Relaxed structures from a DFT study of Al on Ge's site at the 30° Shockley partial in Ge (Fd-3m)

They can include metastable forms and reference structures, such as a clean host or a free molecule. Learned potentials proposed many of the starting structures, and made any amorphous part.

The defect in the dipole's cell (AlGe575, charge -1), relaxed in r2SCAN:
576
Lattice="21.4749 -19.7064 0.976 20.3655 19.7064 -0.8394 0 0 16.0607" pbc="T T T"
Ge 12.515 9.423 -0.337
Ge 28.769 10.263 -0.286
Ge 17.226 6.144 -0.163
Ge 26.502 6.955 -0.183
Ge 26.474 9.407 -0.199
Ge 14.855 10.235 -0.215
Ge 14.881 12.705 -0.191
Ge 21.938 2.86 -0.056
Ge 17.279 3.686 -0.094
Ge 24.238 3.684 -0.082
Ge 24.192 6.138 -0.136
Ge 19.549 6.957 -0.134
Ge 19.528 9.416 -0.149
Ge 21.848 10.232 -0.145
Ge 21.854 12.691 -0.115
Ge 17.221 13.516 -0.124
Ge 24.17 13.512 -0.143
Ge 24.205 15.97 -0.076
Ge 17.28 15.978 -0.045
Ge 19.621 16.808 -0.022
Ge 19.745 -0.417 0.086
Ge 15.199 0.404 0.072
Ge 22.043 0.404 0.063
Ge 12.934 -0.43 0.153
Ge 12.969 -2.901 0.285
Ge 26.891 -2.859 0.269
Ge 29.329 -6.946 0.426
Ge 10.747 -6.303 0.459
Ge 31.664 -6.087 0.527
Ge 10.74 -3.896 0.458
Ge 31.668 -3.59 0.468
Ge 8.407 -7.016 0.579
Ge 6.141 -2.894 0.701
Ge 34.043 -2.834 0.877
Ge 6.202 -0.408 0.878
Ge 3.946 0.429 0.977
Ge 41.292 -0.425 1.111
Ge 39.008 0.417 1.172
Ge 4.233 2.888 1.203
Ge 6.602 3.689 1.282
Ge 34.252 -0.388 1.351
Ge 6.648 6.156 1.368
Ge 34.565 3.755 1.474
Ge 34.579 6.197 1.545
Ge 8.997 6.942 1.58
Ge 11.347 10.271 1.641
Ge 32.267 3.028 1.714
Ge 13.713 6.137 1.747
Ge 29.968 7.025 1.683
Ge 29.937 9.456 1.684
Ge 9.599 -0.653 1.793
Ge 11.435 2.81 1.753
Ge 13.755 3.671 1.832
Ge 27.681 6.144 1.809
Ge 16.042 6.958 1.829
Ge 16.031 9.422 1.807
Ge 25.318 10.224 1.82
Ge 25.315 12.674 1.844
Ge 18.458 2.862 1.938
Ge 25.415 2.869 1.921
Ge 20.771 3.679 1.943
Ge 27.71 3.684 1.884
Ge 20.716 6.136 1.884
Ge 23.03 6.952 1.873
Ge 23.006 9.407 1.859
Ge 18.361 10.236 1.855
Ge 18.376 12.698 1.887
Ge 20.703 13.516 1.903
Ge 30.095 -0.381 2.033
Ge 25.551 0.411 2.022
Ge 20.753 15.976 1.978
Ge 23.076 16.806 1.957
Ge 16.287 -0.42 2.134
Ge 23.253 -0.417 2.06
Ge 11.748 0.383 2.133
Ge 18.586 0.408 2.091
Ge 18.762 -16.816 2.194
Ge 21.086 -15.987 2.172
Ge 21.136 -13.528 2.247
Ge 21.068 -3.691 2.209
Ge 16.421 -2.876 2.224
Ge 23.379 -2.872 2.214
Ge 16.518 -12.691 2.305
Ge 23.463 -12.709 2.263
Ge 16.524 -10.24 2.332
Ge 23.479 -10.247 2.295
Ge 18.834 -9.421 2.291
Ge 25.809 -9.432 2.343
Ge 18.812 -6.966 2.278
Ge 25.798 -6.968 2.323
Ge 14.172 -6.166 2.345
Ge 21.124 -6.148 2.268
Ge 14.129 -3.712 2.291
Ge 28.087 -3.678 2.321
Ge 28.127 -6.144 2.404
Ge 9.582 -3.01 2.432
Ge 30.406 -2.81 2.399
Ge 32.245 0.668 2.351
Ge 30.493 -10.278 2.51
Ge 11.895 -9.463 2.457
Ge 11.881 -7.025 2.478
Ge 32.842 -6.948 2.571
Ge 7.256 -6.217 2.611
Ge 7.276 -3.778 2.654
Ge 35.193 -6.165 2.781
Ge 7.578 0.376 2.802
Ge 35.238 -3.699 2.867
Ge 37.607 -2.895 2.946
Ge 2.83 -0.426 2.977
Ge 0.546 0.416 3.038
Ge 37.889 -0.437 3.172
Ge 35.632 0.4 3.27
Ge 7.802 2.824 3.271
Ge 35.686 2.887 3.447
Ge 10.177 6.082 3.624
Ge 33.412 7.019 3.565
Ge 10.173 3.585 3.686
Al 31.096 3.883 3.69
Ge 31.09 6.286 3.691
Ge 12.512 6.939 3.726
Ge 12.516 9.424 3.679
Ge 28.792 10.235 3.733
Ge 26.515 6.961 3.822
Ge 26.483 9.412 3.815
Ge 14.853 10.241 3.802
Ge 14.873 12.713 3.83
Ge 14.95 2.854 3.884
Ge 28.877 2.875 3.881
Ge 17.272 3.678 3.924
Ge 24.256 3.68 3.933
Ge 17.22 6.139 3.854
Ge 24.206 6.137 3.877
Ge 19.543 6.954 3.882
Ge 19.527 9.414 3.865
Ge 21.849 10.232 3.869
Ge 21.861 12.692 3.898
Ge 17.214 13.518 3.898
Ge 24.18 13.512 3.87
Ge 24.226 15.972 3.934
Ge 28.877 0.419 4.002
Ge 21.952 2.863 3.961
Ge 17.266 15.98 3.98
Ge 19.605 16.807 4.001
Ge 19.796 -0.413 4.089
Ge 26.63 -0.433 4.081
Ge 15.074 0.401 4.121
Ge 22.094 0.408 4.066
Ge 22.22 -16.817 4.171
Ge 17.625 -15.984 4.226
Ge 24.559 -15.987 4.195
Ge 17.596 -3.694 4.232
Ge 24.553 -3.705 4.246
Ge 19.897 -2.868 4.205
Ge 12.767 -0.456 4.232
Ge 17.666 -13.527 4.292
Ge 24.619 -13.526 4.274
Ge 19.981 -12.706 4.264
Ge 26.959 -12.714 4.341
Ge 19.99 -10.248 4.295
Ge 15.37 -9.415 4.348
Ge 22.309 -9.431 4.299
Ge 15.349 -6.968 4.34
Ge 22.288 -6.973 4.285
Ge 24.608 -6.161 4.314
Ge 17.652 -6.146 4.287
Ge 12.971 -2.904 4.308
Ge 26.865 -2.875 4.287
Ge 13.077 -10.263 4.43
Ge 26.985 -10.244 4.366
Ge 29.334 -6.947 4.439
Ge 29.325 -9.43 4.488
Ge 10.7 -6.176 4.484
Ge 31.672 -6.091 4.538
Ge 10.683 -3.712 4.49
Ge 31.685 -3.598 4.474
Ge 8.406 -7.025 4.6
Ge 6.185 -2.925 4.707
Ge 6.4 -0.458 4.823
Ge 34.077 -2.857 4.873
Ge 4.098 0.408 4.94
Ge 32.315 0.658 4.934
Ge 34.44 -0.426 5.25
Ge 41.226 -0.426 5.172
Ge 38.94 0.414 5.244
Ge 4.256 2.878 5.205
Ge 6.617 3.68 5.276
Ge 6.657 6.15 5.372
Ge 34.578 3.762 5.491
Ge 34.584 6.202 5.538
Ge 32.282 3.006 5.607
Ge 9.003 6.94 5.59
Ge 29.962 7.029 5.725
Ge 29.937 9.458 5.748
Ge 11.346 10.273 5.657
Ge 11.404 2.793 5.783
Ge 13.702 6.124 5.767
Ge 27.674 6.147 5.825
Ge 16.035 6.95 5.845
Ge 16.028 9.416 5.82
Ge 25.317 10.22 5.834
Ge 30.264 -0.359 5.915
Ge 13.737 3.652 5.852
Ge 27.695 3.688 5.859
Ge 20.719 6.136 5.896
Ge 23.032 6.951 5.882
Ge 23.005 9.405 5.872
Ge 18.36 10.23 5.869
Ge 18.381 12.692 5.898
Ge 25.309 12.67 5.866
Ge 20.708 13.515 5.914
Ge 18.464 2.863 5.951
Ge 25.406 2.868 5.96
Ge 20.774 3.68 5.956
Ge 20.762 15.974 5.985
Ge 23.087 16.807 5.962
Ge 16.325 -0.421 6.099
Ge 23.224 -0.42 6.111
Ge 18.614 0.408 6.073
Ge 25.512 0.41 6.083
Ge 18.753 -16.817 6.215
Ge 21.078 -15.986 6.194
Ge 21.064 -3.693 6.227
Ge 16.426 -2.877 6.231
Ge 23.374 -2.874 6.232
Ge 21.132 -13.526 6.265
Ge 16.522 -12.688 6.313
Ge 23.458 -12.703 6.282
Ge 16.525 -10.238 6.344
Ge 23.48 -10.242 6.311
Ge 18.835 -9.421 6.309
Ge 18.809 -6.966 6.298
Ge 25.805 -6.961 6.337
Ge 21.121 -6.149 6.286
Ge 14.135 -3.715 6.312
Ge 28.102 -3.662 6.329
Ge 11.574 0.357 6.256
Ge 11.895 -9.467 6.44
Ge 25.811 -9.426 6.361
Ge 11.886 -7.031 6.442
Ge 14.177 -6.169 6.353
Ge 28.137 -6.133 6.415
Ge 30.434 -2.793 6.396
Ge 30.494 -10.279 6.525
Ge 32.837 -6.946 6.591
Ge 7.248 -6.223 6.632
Ge 9.549 -3 6.582
Ge 7.254 -3.787 6.703
Ge 35.183 -6.158 6.808
Ge 35.223 -3.687 6.902
Ge 2.9 -0.424 6.934
Ge 7.392 0.414 6.926
Ge 37.585 -2.886 6.973
Ge 0.614 0.417 7.007
Ge 37.74 -0.416 7.239
Ge 9.528 -0.647 7.257
Ge 35.439 0.45 7.35
Ge 7.766 2.847 7.304
Ge 35.669 2.916 7.472
Ge 10.168 6.086 7.643
Ge 33.428 7.003 7.573
Ge 10.154 3.592 7.707
Ge 31.174 3.684 7.695
Ge 31.134 6.153 7.688
Ge 12.506 6.94 7.742
Ge 12.515 9.424 7.693
Ge 26.501 6.955 7.834
Ge 26.474 9.407 7.832
Ge 14.855 10.235 7.815
Ge 28.769 10.262 7.753
Ge 14.881 12.706 7.839
Ge 29.075 0.449 7.945
Ge 14.964 2.853 7.896
Ge 28.873 2.897 7.867
Ge 17.279 3.686 7.937
Ge 17.226 6.144 7.868
Ge 24.192 6.137 7.895
Ge 19.549 6.957 7.896
Ge 19.528 9.415 7.881
Ge 21.849 10.232 7.885
Ge 21.854 12.691 7.915
Ge 17.221 13.517 7.906
Ge 24.17 13.512 7.887
Ge 21.937 2.859 7.982
Ge 24.237 3.682 7.954
Ge 17.281 15.978 7.984
Ge 24.206 15.969 7.954
Ge 19.622 16.808 8.008
Ge 19.745 -0.418 8.118
Ge 26.768 -0.408 8.06
Ge 15.199 0.404 8.103
Ge 22.043 0.403 8.095
Ge 22.237 -16.817 8.178
Ge 24.575 -15.989 8.198
Ge 17.585 -3.695 8.25
Ge 19.887 -2.873 8.222
Ge 12.934 -0.43 8.183
Ge 17.624 -15.985 8.251
Ge 17.66 -13.525 8.308
Ge 24.627 -13.527 8.282
Ge 19.978 -12.705 8.282
Ge 19.993 -10.245 8.311
Ge 22.313 -9.425 8.316
Ge 22.298 -6.966 8.3
Ge 17.637 -6.151 8.304
Ge 24.62 -6.148 8.328
Ge 24.568 -3.688 8.258
Ge 12.969 -2.901 8.316
Ge 26.89 -2.861 8.297
Ge 26.967 -12.721 8.35
Ge 13.048 -10.254 8.445
Ge 26.988 -10.249 8.379
Ge 15.357 -9.433 8.363
Ge 15.332 -6.981 8.359
Ge 29.325 -9.431 8.502
Ge 29.329 -6.946 8.456
Ge 10.747 -6.303 8.489
Ge 10.74 -3.897 8.489
Ge 31.665 -3.589 8.492
Ge 8.407 -7.016 8.618
Ge 31.664 -6.086 8.557
Ge 6.142 -2.894 8.732
Ge 34.038 -2.829 8.907
Ge 6.203 -0.408 8.908
Ge 3.947 0.429 9.007
Ge 41.295 -0.426 9.141
Ge 39.011 0.418 9.201
Ge 4.236 2.888 9.232
Ge 6.604 3.689 9.312
Ge 34.262 -0.38 9.375
Ge 6.649 6.157 9.398
Ge 34.564 3.764 9.522
Ge 34.581 6.204 9.564
Ge 8.998 6.942 9.61
Ge 29.961 7.008 9.695
Ge 29.941 9.447 9.724
Ge 11.348 10.272 9.671
Ge 9.599 -0.653 9.823
Ge 11.434 2.81 9.783
Ge 32.255 3.003 9.757
Ge 13.713 6.137 9.777
Ge 27.669 6.153 9.834
Ge 16.031 9.422 9.837
Ge 25.316 10.224 9.849
Ge 13.754 3.671 9.862
Ge 27.716 3.697 9.887
Ge 20.715 6.136 9.914
Ge 16.042 6.958 9.858
Ge 23.029 6.953 9.903
Ge 23.004 9.407 9.89
Ge 18.36 10.236 9.885
Ge 18.376 12.698 9.917
Ge 25.314 12.675 9.875
Ge 20.703 13.517 9.933
Ge 30.09 -0.388 10.047
Ge 25.554 0.411 10.049
Ge 18.456 2.861 9.97
Ge 25.42 2.867 9.958
Ge 20.767 3.679 9.976
Ge 20.754 15.976 10.008
Ge 23.076 16.806 9.987
Ge 23.254 -0.416 10.092
Ge 18.585 0.407 10.123
Ge 18.774 -16.816 10.225
Ge 21.094 -15.986 10.204
Ge 21.068 -3.69 10.24
Ge 23.381 -2.871 10.244
Ge 16.285 -0.421 10.165
Ge 11.748 0.383 10.163
Ge 21.139 -13.527 10.276
Ge 16.523 -12.691 10.334
Ge 23.465 -12.707 10.293
Ge 23.481 -10.246 10.326
Ge 18.834 -9.421 10.321
Ge 18.812 -6.967 10.309
Ge 21.125 -6.147 10.298
Ge 14.127 -3.713 10.322
Ge 28.086 -3.676 10.35
Ge 16.42 -2.877 10.255
Ge 16.523 -10.24 10.36
Ge 25.81 -9.431 10.374
Ge 25.799 -6.966 10.353
Ge 14.171 -6.168 10.376
Ge 28.128 -6.143 10.435
Ge 30.406 -2.815 10.428
Ge 32.241 0.645 10.39
Ge 30.494 -10.277 10.541
Ge 11.895 -9.464 10.484
Ge 11.88 -7.025 10.509
Ge 9.581 -3.01 10.463
Ge 32.843 -6.947 10.601
Ge 7.253 -6.212 10.644
Ge 7.275 -3.775 10.687
Ge 35.193 -6.162 10.812
Ge 7.578 0.377 10.832
Ge 35.237 -3.694 10.897
Ge 37.608 -2.895 10.976
Ge 2.832 -0.426 11.008
Ge 0.549 0.417 11.069
Ge 37.894 -0.436 11.202
Ge 35.637 0.402 11.301
Ge 7.802 2.825 11.301
Ge 35.701 2.888 11.476
Ge 33.429 7.007 11.596
Ge 10.173 3.585 11.716
Ge 31.102 3.888 11.723
Ge 10.177 6.082 11.654
Ge 31.089 6.294 11.721
Ge 12.516 9.425 11.709
Ge 12.512 6.94 11.756
Ge 26.479 9.415 11.846
Ge 14.854 10.241 11.832
Ge 28.79 10.235 11.763
Ge 14.947 2.853 11.914
Ge 28.871 2.895 11.899
Ge 17.219 6.138 11.884
Ge 24.203 6.138 11.908
Ge 19.542 6.955 11.912
Ge 26.51 6.963 11.853
Ge 19.526 9.414 11.895
Ge 21.847 10.233 11.9
Ge 14.874 12.713 11.859
Ge 21.86 12.693 11.928
Ge 17.215 13.518 11.928
Ge 24.179 13.513 11.9
Ge 28.909 0.423 12.032
Ge 21.952 2.862 11.992
Ge 17.268 3.678 11.954
Ge 24.256 3.682 11.964
Ge 17.267 15.98 12.01
Ge 24.225 15.973 11.964
Ge 19.606 16.808 12.031
Ge 19.795 -0.414 12.119
Ge 26.643 -0.41 12.112
Ge 22.093 0.407 12.097
Ge 22.228 -16.817 12.201
Ge 24.565 -15.986 12.225
Ge 19.896 -2.87 12.235
Ge 15.072 0.401 12.152
Ge 17.639 -15.981 12.254
Ge 17.671 -13.524 12.322
Ge 24.621 -13.524 12.304
Ge 19.986 -12.703 12.294
Ge 19.993 -10.244 12.326
Ge 22.312 -9.426 12.33
Ge 22.293 -6.967 12.316
Ge 17.649 -6.151 12.318
Ge 24.614 -6.152 12.344
Ge 17.594 -3.697 12.263
Ge 24.562 -3.693 12.277
Ge 12.97 -2.905 12.338
Ge 26.877 -2.859 12.317
Ge 12.765 -0.457 12.262
Ge 26.961 -12.713 12.371
Ge 26.987 -10.243 12.396
Ge 15.365 -9.426 12.379
Ge 15.344 -6.975 12.371
Ge 13.066 -10.268 12.461
Ge 29.326 -9.429 12.519
Ge 29.335 -6.945 12.47
Ge 10.699 -6.175 12.514
Ge 10.682 -3.712 12.521
Ge 31.686 -3.596 12.505
Ge 8.405 -7.023 12.631
Ge 31.674 -6.091 12.568
Ge 6.183 -2.92 12.738
Ge 34.077 -2.853 12.906
Ge 6.399 -0.455 12.854
Ge 4.098 0.41 12.971
Ge 32.312 0.639 12.954
Ge 41.228 -0.426 13.201
Ge 4.257 2.879 13.237
Ge 34.451 -0.419 13.286
Ge 38.942 0.415 13.276
Ge 6.618 3.68 13.307
Ge 6.658 6.151 13.403
Ge 34.588 3.773 13.506
Ge 32.289 2.992 13.622
Ge 34.589 6.21 13.58
Ge 9.003 6.941 13.62
Ge 11.347 10.273 13.687
Ge 11.403 2.793 13.813
Ge 13.702 6.124 13.797
Ge 29.958 7.014 13.775
Ge 29.941 9.452 13.768
Ge 13.736 3.653 13.883
Ge 27.712 3.701 13.91
Ge 20.717 6.137 13.926
Ge 27.664 6.156 13.86
Ge 16.034 6.95 13.875
Ge 23.031 6.952 13.914
Ge 16.028 9.416 13.85
Ge 23.003 9.407 13.902
Ge 18.36 10.23 13.9
Ge 25.315 10.221 13.866
Ge 18.38 12.692 13.929
Ge 25.308 12.671 13.896
Ge 20.707 13.515 13.945
Ge 30.267 -0.36 13.963
Ge 18.461 2.863 13.979
Ge 25.416 2.87 13.984
Ge 20.77 3.68 13.984
Ge 20.761 15.975 14.015
Ge 23.087 16.808 13.993
Ge 16.324 -0.422 14.129
Ge 23.227 -0.417 14.14
Ge 18.613 0.408 14.103
Ge 25.517 0.413 14.117
Ge 18.762 -16.817 14.243
Ge 21.085 -15.985 14.222
Ge 21.134 -13.525 14.296
Ge 16.529 -12.687 14.345
Ge 23.461 -12.701 14.312
Ge 23.482 -10.24 14.342
Ge 18.835 -9.42 14.339
Ge 18.81 -6.966 14.329
Ge 21.122 -6.148 14.317
Ge 14.134 -3.716 14.342
Ge 21.066 -3.691 14.257
Ge 16.425 -2.878 14.261
Ge 23.376 -2.871 14.263
Ge 11.573 0.357 14.286
Ge 16.525 -10.237 14.377
Ge 25.812 -9.424 14.391
Ge 25.807 -6.958 14.368
Ge 14.177 -6.17 14.384
Ge 28.139 -6.13 14.446
Ge 28.105 -3.657 14.362
Ge 30.439 -2.797 14.431
Ge 11.896 -9.468 14.474
Ge 11.885 -7.031 14.472
Ge 30.495 -10.279 14.555
Ge 32.837 -6.947 14.622
Ge 9.548 -2.999 14.612
Ge 7.246 -6.218 14.66
Ge 7.252 -3.783 14.732
Ge 35.184 -6.159 14.837
Ge 35.225 -3.69 14.932
Ge 37.586 -2.886 15.004
Ge 2.899 -0.424 14.965
Ge 0.614 0.417 15.039
Ge 7.392 0.415 14.957
Ge 9.528 -0.646 15.287
Ge 37.74 -0.416 15.269
Ge 7.765 2.848 15.336
Ge 35.439 0.447 15.392
Ge 35.67 2.914 15.497
Ge 33.429 7.004 15.615
Ge 10.154 3.592 15.738
Ge 31.178 3.684 15.718
Ge 10.168 6.086 15.674
Ge 31.136 6.153 15.735
Ge 12.506 6.94 15.773
Ge 14.964 2.853 15.926
Ge 28.878 2.9 15.918
Ge 29.078 0.452 15.991
Ge 26.77 -0.406 16.095
Ge 22.236 -16.817 16.21
Ge 24.574 -15.988 16.23
Ge 17.624 -15.985 16.269
Ge 17.66 -13.525 16.342
Ge 24.626 -13.527 16.312
Ge 19.978 -12.705 16.312
Ge 19.993 -10.245 16.342
Ge 22.313 -9.425 16.346
Ge 22.298 -6.965 16.33
Ge 17.638 -6.151 16.335
Ge 17.585 -3.695 16.28
Ge 24.569 -3.687 16.289
Ge 19.887 -2.872 16.252
Ge 26.967 -12.722 16.381
Ge 26.988 -10.249 16.409
Ge 15.358 -9.432 16.396
Ge 15.332 -6.981 16.389
Ge 24.621 -6.147 16.358
Ge 13.048 -10.254 16.479
Ge 29.325 -9.431 16.532
